Relaxed surfaces of MoSi2 (I4/mmm)

Miller indices refer to the conventional cell with roughly a = 3.2 Å, c = 7.8 Å. A slab's termination, or an adsorbate's site, needn't be the most stable one. Unless it was free, the lattice is the bulk crystal's, which may come from another functional.

A (110) slab (7 Mo and 14 Si atoms), relaxed in PBEsol:
21
Lattice="4.5142 0 0 -2.2595 3.908 0 0 0 28.1154" pbc="T T F"
Si 2.228 1.319 7.295
Si 0.026 2.589 7.295
Mo 0 0 7.382
Si 3.4 0.643 9.526
Si -1.146 3.265 9.526
Mo 1.127 1.954 9.57
Mo 0 0 11.808
Si 2.25 1.306 11.8
Si 0.005 2.602 11.8
Si 3.394 0.646 14.058
Mo 1.127 1.954 14.058
Si -1.139 3.262 14.058
Mo 0 0 16.307
Si 2.25 1.306 16.316
Si 0.005 2.602 16.316
Mo 1.127 1.954 18.545
Si 3.4 0.643 18.589
Si -1.146 3.265 18.589
Mo 0 0 20.733
Si 2.228 1.319 20.82
Si 0.026 2.589 20.82

A (101) slab (5 Mo and 10 Si atoms), relaxed in PBEsol:
15
Lattice="3.1903 0 0 -1.5952 4.2229 0 0 0 28.3756" pbc="T T F"
Si 1.595 0.506 7.445
Mo 1.595 2.964 8.351
Si 0 1.202 9.244
Si 0 3.606 10.23
Mo 1.595 1.803 11.253
Si 0 0.003 12.219
Si 0 2.405 13.197
Mo 1.595 0.608 14.188
Si 1.595 3.033 15.178
Si 0 1.212 16.157
Mo 0 3.635 17.122
Si 1.595 1.832 18.146
Si 0 0.013 19.131
Mo 0 2.474 20.025
Si 1.595 0.709 20.931

A (001) slab (4 Mo and 8 Si atoms), relaxed in PBEsol:
12
Lattice="3.1903 0 0 0 3.1903 0 0 0 28.8891" pbc="T T F"
Si 0 0 7.384
Mo 1.595 1.595 8.603
Si 0 0 9.882
Si 1.595 1.595 11.179
Mo 0 0 12.487
Si 1.595 1.595 13.773
Si 0 0 15.116
Mo 1.595 1.595 16.402
Si 0 0 17.71
Si 1.595 1.595 19.007
Mo 0 0 20.286
Si 1.595 1.595 21.505

A (103) slab (8 Mo and 16 Si atoms), relaxed in PBEsol:
24
Lattice="3.1903 0 0 -1.5952 6.1798 0 0 0 28.7316" pbc="T T F"
Si 0 3.199 7.347
Si 1.595 5.389 7.268
Mo 1.595 1.238 7.392
Si 0 0.81 9.297
Si 1.595 2.859 9.316
Mo 0 4.914 9.302
Si 1.595 0.404 11.338
Si 1.595 4.512 11.317
Mo 0 2.461 11.351
Si 1.595 2.058 13.344
Mo 0 0.003 13.353
Si 0 4.131 13.364
Si 0 1.666 15.387
Mo 1.595 3.72 15.379
Si 0 5.772 15.367
Mo 1.595 1.262 17.381
Si 0 3.319 17.393
Si 1.595 5.391 17.414
Si 0 0.864 19.416
Si 1.595 2.913 19.435
Mo 0 4.989 19.43
Mo 0 2.485 21.34
Si 1.595 0.524 21.385
Si 1.595 4.514 21.464
